Relaxed structures: Cmce Bi2TeO6(010) on Cmcm Ta3N5(110)

2 cells of Bi2TeO6(010) on 1 of Ta3N5(110), with [001] along [1-10]; the film is strained by +1.9% and −4.2% in the plane and +0.9% along its normal. The learned potential PET-MAD placed the film on the substrate, for up to three pairs of terminations. DFT then relaxed up to 6 Å on each side of the interface, with the rest of the substrate held and the rest of the film rigid, and the same atoms of each slab alone.

The interface (24 Bi, 70 N, 72 O, 42 Ta and 12 Te atoms), relaxed in r2SCAN+rVV10:
220
Lattice="5.4743 0 0 0 10.272 0 0 0 64" pbc="T T F"
N 0.017 5.902 6.805
N 0.022 9.509 6.807
N 0.725 2.568 7.108
Ta 0.86 7.705 7.341
Ta 1.366 0.642 7.526
Ta 1.364 4.5 7.526
N 2.422 6.398 7.648
N 2.427 9.009 7.643
N 3.302 1.212 8.008
N 3.303 3.927 8.003
Ta 4.069 5.758 8.284
Ta 4.071 9.65 8.286
Ta 4.644 2.568 8.561
N 5.16 7.705 8.832
N 0.367 0.751 9.094
N 0.366 4.384 9.093
N 3.914 5.898 10.399
N 3.913 9.512 10.398
N 4.569 2.568 10.655
Ta 4.955 7.702 10.858
Ta 0.092 0.607 11.086
Ta 0.092 4.526 11.086
N 0.919 6.36 11.439
N 0.922 9.046 11.44
N 1.83 1.224 11.706
N 1.83 3.912 11.706
Ta 2.659 5.753 12.02
Ta 2.659 9.655 12.02
Ta 3.265 2.568 12.249
N 3.649 7.704 12.394
N 4.333 0.757 12.653
N 4.333 4.379 12.653
N 2.53 5.893 14.042
N 2.53 9.515 14.042
N 3.214 2.568 14.301
Ta 3.597 7.704 14.446
Ta 4.203 0.617 14.675
Ta 4.203 4.519 14.675
N 5.033 6.36 14.989
N 5.033 9.048 14.989
N 0.459 1.224 15.33
N 0.459 3.912 15.33
Ta 1.289 5.753 15.643
Ta 1.289 9.655 15.643
Ta 1.895 2.568 15.873
N 2.278 7.704 16.018
N 2.962 0.757 16.277
N 2.962 4.379 16.277
N 1.159 5.893 17.665
N 1.159 9.515 17.665
N 1.843 2.568 17.924
Ta 2.226 7.704 18.069
Ta 2.832 0.617 18.299
Ta 2.832 4.519 18.299
N 3.662 6.36 18.612
N 3.662 9.048 18.612
N 4.563 1.224 18.953
N 4.563 3.912 18.953
Ta 5.392 5.753 19.267
Ta 5.392 9.655 19.267
Ta 0.524 2.568 19.496
N 0.907 7.704 19.641
N 1.591 0.757 19.9
N 1.591 4.379 19.9
N 5.263 5.893 21.289
N 5.263 9.515 21.289
N 0.472 2.568 21.548
Ta 0.856 7.704 21.693
Ta 1.462 0.617 21.922
Ta 1.462 4.519 21.922
N 2.291 6.36 22.236
N 2.291 9.048 22.236
N 3.192 1.224 22.576
N 3.192 3.912 22.576
Ta 4.021 5.753 22.89
Ta 4.021 9.655 22.89
Ta 4.627 2.568 23.12
N 5.011 7.704 23.265
N 0.221 0.757 23.523
N 0.221 4.379 23.523
N 3.892 5.893 24.912
N 3.892 9.515 24.912
N 4.576 2.568 25.171
Ta 4.959 7.704 25.316
Ta 0.091 0.617 25.545
Ta 0.091 4.519 25.545
N 0.925 6.361 25.839
N 0.919 9.047 25.859
N 1.819 1.216 26.187
N 1.812 3.922 26.206
Ta 2.661 5.771 26.507
Ta 2.661 9.64 26.506
Ta 3.239 2.585 26.71
N 3.661 7.715 26.932
N 4.305 0.721 27.13
N 4.297 4.401 27.119
N 2.497 5.923 28.536
N 2.518 9.519 28.55
N 3.208 2.559 28.727
Ta 3.535 7.681 29.041
Ta 4.147 0.722 29.129
Ta 4.178 4.549 29.169
N 0.479 1.234 29.547
N 5.025 6.401 29.478
N 0.452 3.93 29.705
N 4.843 9.142 29.969
Ta 1.313 5.758 30.136
Ta 1.362 9.826 30.119
Ta 1.9 2.687 30.323
N 2.145 7.709 30.569
N 2.945 4.322 30.703
N 2.835 0.852 30.778
O 0.956 5.394 32.103
Bi 4.302 9.371 32.142
O 1.04 2.545 32.182
O 0.946 9.865 32.2
O 4.931 7.502 32.571
Bi 1.46 7.307 33.054
Bi 5.443 4.062 33.398
Bi 1.891 1.075 33.543
O 5.423 1.263 34.473
O 1.829 3.646 34.513
O 0.189 6.103 34.603
O 1.826 9.102 34.575
O 3.385 0.319 35.939
O 3.364 5.423 35.868
O 3.994 7.988 35.931
O 4.001 2.889 35.961
Te 5.037 6.395 36.346
Te 5.042 1.273 36.351
Te 2.306 3.868 36.353
Te 2.322 8.992 36.366
O 1.221 7.428 36.745
O 1.245 2.264 36.75
O 0.657 4.827 36.816
O 0.661 10.005 36.772
O 4.647 1.273 38.178
O 2.692 3.971 38.199
O 4.647 6.409 38.178
O 2.692 9.107 38.199
Bi 2.386 1.263 39.234
Bi 4.994 3.82 39.222
Bi 2.386 6.399 39.234
Bi 4.994 8.956 39.222
O 0.939 2.528 40.549
O 3.697 2.534 40.508
O 0.942 5.112 40.532
O 3.698 5.101 40.521
O 0.939 7.664 40.549
O 3.697 7.67 40.508
O 0.942 10.248 40.532
O 3.698 10.237 40.521
Bi 5.121 1.247 41.841
Bi 2.255 3.808 41.82
Bi 5.121 6.383 41.841
Bi 2.255 8.944 41.82
O 1.956 1.091 42.862
O 5.471 3.804 42.867
O 1.956 6.227 42.862
O 5.471 8.94 42.867
O 3.441 2.785 44.263
O 3.441 7.921 44.263
O 3.972 0.245 44.353
O 3.972 5.381 44.353
Te 2.322 1.243 44.694
Te 5.062 3.813 44.686
Te 2.322 6.379 44.694
Te 5.062 8.949 44.686
O 0.678 2.249 45.034
O 0.678 7.385 45.034
O 1.205 4.837 45.135
O 1.205 9.973 45.135
O 2.692 1.403 46.522
O 4.647 3.841 46.502
O 2.692 6.539 46.522
O 4.647 8.977 46.502
Bi 4.994 1.252 47.546
Bi 4.994 6.388 47.546
Bi 2.386 3.831 47.557
Bi 2.386 8.967 47.557
O 3.698 2.533 48.845
O 3.697 5.102 48.832
O 3.698 7.669 48.845
O 3.697 10.238 48.832
O 0.942 2.544 48.855
O 0.939 5.096 48.872
O 0.942 7.68 48.855
O 0.939 10.232 48.872
Bi 2.255 1.24 50.143
Bi 2.255 6.376 50.143
Bi 5.121 3.815 50.165
Bi 5.121 8.951 50.165
O 5.471 1.236 51.19
O 1.956 3.659 51.186
O 5.471 6.372 51.19
O 1.956 8.795 51.186
O 3.411 0.239 52.548
O 3.411 5.375 52.548
O 4.011 2.822 52.606
O 4.011 7.958 52.606
Te 5.066 1.238 53.03
Te 2.347 3.792 53.026
Te 5.066 6.374 53.03
Te 2.347 8.929 53.026
O 1.269 2.222 53.542
O 0.664 4.785 53.476
O 1.269 7.358 53.542
O 0.664 9.921 53.476
O 4.504 1.311 54.844
O 2.893 3.919 54.842
O 4.504 6.447 54.844
O 2.893 9.055 54.842
Bi 2.642 1.053 56.138
Bi 4.759 3.632 56.11
Bi 2.642 6.189 56.138
Bi 4.759 8.768 56.11
O 4.135 0.12 57.187
O 3.288 2.691 57.179
O 4.135 5.256 57.187
O 3.288 7.827 57.179

The strained slab of Cmce Bi2TeO6(010) alone (24 Bi, 72 O and 12 Te atoms), relaxed in r2SCAN+rVV10:
108
Lattice="5.4743 0 0 0 10.272 0 0 0 38.4" pbc="T T F"
O 0.793 5.514 6.667
O 1.452 10.164 6.746
Bi 4.907 0.04 6.865
O 0.754 2.513 6.899
O 4.871 8.296 7.108
Bi 1.277 7.419 7.527
Bi 5.382 4.198 7.91
Bi 2.005 1.453 8.182
O 0 1.075 9.041
O 1.827 3.759 9.071
O 0.146 6.35 9.132
O 1.865 9.013 9.155
O 3.407 5.448 10.434
O 3.374 0.329 10.52
O 3.989 2.865 10.491
O 4.024 8.045 10.587
Te 5.031 1.253 10.929
Te 2.319 3.911 10.914
Te 5.057 6.463 10.927
Te 2.322 8.99 10.937
O 1.242 2.276 11.23
O 0.65 4.856 11.308
O 1.231 7.437 11.404
O 0.667 10.018 11.376
O 4.643 1.289 12.75
O 2.688 3.986 12.771
O 4.643 6.425 12.75
O 2.688 9.122 12.771
Bi 2.382 1.278 13.806
Bi 4.99 3.835 13.794
Bi 2.382 6.414 13.806
Bi 4.99 8.971 13.794
O 0.934 2.543 15.121
O 3.692 2.55 15.081
O 0.937 5.127 15.104
O 3.694 5.116 15.094
O 0.934 7.68 15.121
O 3.692 7.686 15.081
O 0.937 10.263 15.104
O 3.694 10.252 15.094
Bi 5.116 1.262 16.413
Bi 2.251 3.824 16.392
Bi 5.116 6.398 16.413
Bi 2.251 8.96 16.392
O 1.951 1.107 17.434
O 5.466 3.819 17.439
O 1.951 6.243 17.434
O 5.466 8.955 17.439
O 3.436 2.8 18.835
O 3.436 7.937 18.835
O 3.967 0.26 18.925
O 3.967 5.396 18.925
Te 2.318 1.259 19.266
Te 5.058 3.828 19.259
Te 2.318 6.395 19.266
Te 5.058 8.964 19.259
O 0.673 2.264 19.607
O 0.673 7.4 19.607
O 1.201 4.852 19.707
O 1.201 9.988 19.707
O 2.688 1.418 21.095
O 4.643 3.857 21.074
O 2.688 6.554 21.095
O 4.643 8.993 21.074
Bi 4.99 1.267 22.118
Bi 2.382 3.846 22.129
Bi 4.99 6.403 22.118
Bi 2.382 8.982 22.129
O 3.694 2.548 23.417
O 0.937 2.559 23.428
O 0.934 5.112 23.445
O 3.692 5.117 23.404
O 0.937 7.695 23.428
O 3.694 7.684 23.417
O 0.934 10.248 23.445
O 3.692 10.254 23.404
Bi 2.251 1.256 24.715
Bi 5.116 3.83 24.737
Bi 2.251 6.392 24.715
Bi 5.116 8.966 24.737
O 5.466 1.251 25.762
O 1.951 3.675 25.758
O 5.466 6.387 25.762
O 1.951 8.81 25.758
O 3.406 0.254 27.121
O 3.406 5.39 27.121
O 4.006 2.837 27.178
O 4.006 7.973 27.178
Te 5.061 1.253 27.603
Te 2.342 3.808 27.598
Te 5.061 6.389 27.603
Te 2.342 8.944 27.598
O 0.659 4.8 28.049
O 0.659 9.936 28.049
O 1.264 2.237 28.114
O 1.264 7.374 28.114
O 4.5 1.326 29.417
O 2.889 3.935 29.414
O 4.5 6.462 29.417
O 2.889 9.071 29.414
Bi 2.638 1.068 30.71
Bi 4.755 3.647 30.683
Bi 2.638 6.204 30.71
Bi 4.755 8.784 30.683
O 4.13 0.135 31.759
O 3.284 2.706 31.751
O 4.13 5.271 31.759
O 3.284 7.842 31.751
